Relaxed point defects in AsP3In4 (I-42m)

Each is one defect in a periodic cell, named by the atoms that it adds and removes. Nearby atoms may have rearranged, and its site needn't be the most stable one. Unless it was free, the lattice is the bulk crystal's, which may come from another functional.

One In vacancy (As8In31P24, net moment 0.8 μB), relaxed in r2SCAN+rVV10:
63
Lattice="-11.8677 0 0 0 -11.8677 0 17.8015 17.8015 11.8649" pbc="T T T"
P -2.974 -8.902 0.014
As -5.946 -5.946 0.011
P -8.902 -2.974 0.014
As 0.125 0.125 0.231
In -7.582 -7.581 1.337
In -1.405 -7.5 1.444
In -7.499 -1.405 1.444
In 1.504 -4.474 1.483
In -4.406 -4.407 1.496
In -4.474 1.504 1.483
In -1.512 -1.512 1.56
P 1.543 1.542 1.579
P -2.914 -5.983 2.92
P 2.975 -5.986 2.916
P -5.982 -2.915 2.92
P 2.74 0.119 2.886
P 0.12 2.739 2.886
P -5.986 2.974 2.915
P -0.008 -3.021 2.962
P -3.02 -0.009 2.962
In -1.467 -4.515 4.441
In 4.467 -4.491 4.373
In -4.514 -1.467 4.441
In 1.405 -1.477 4.427
In -1.476 1.404 4.427
In 4.425 1.487 4.384
In 1.487 4.424 4.384
In -4.491 4.466 4.373
As 2.987 -2.957 5.921
P 0.014 0.014 5.939
P 5.893 0.028 5.911
As -2.956 2.986 5.92
P 0.028 5.892 5.911
P 5.924 5.923 5.886
As 8.897 8.896 5.936
As 2.977 2.976 5.969
In 7.379 1.47 7.449
In 1.471 7.378 7.448
In 7.359 7.358 7.418
In 10.436 10.435 7.43
In 1.464 1.463 7.472
In 4.499 4.498 7.467
In 10.414 4.513 7.467
In 4.514 10.413 7.468
P 11.878 2.998 8.917
P 8.911 6.005 8.927
P 6.007 8.911 8.927
P 11.872 8.916 8.891
P 2.999 11.878 8.917
P 8.916 11.871 8.891
P 5.971 3.022 8.959
P 3.023 5.97 8.959
In 7.502 4.499 10.423
In 13.334 4.508 10.387
In 4.5 7.502 10.423
In 10.037 7.862 10.396
In 7.864 10.036 10.397
In 13.386 10.369 10.354
In 4.509 13.334 10.388
In 10.37 13.385 10.354
As 11.691 6.13 11.767
As 6.131 11.691 11.767
P 14.867 14.866 11.847
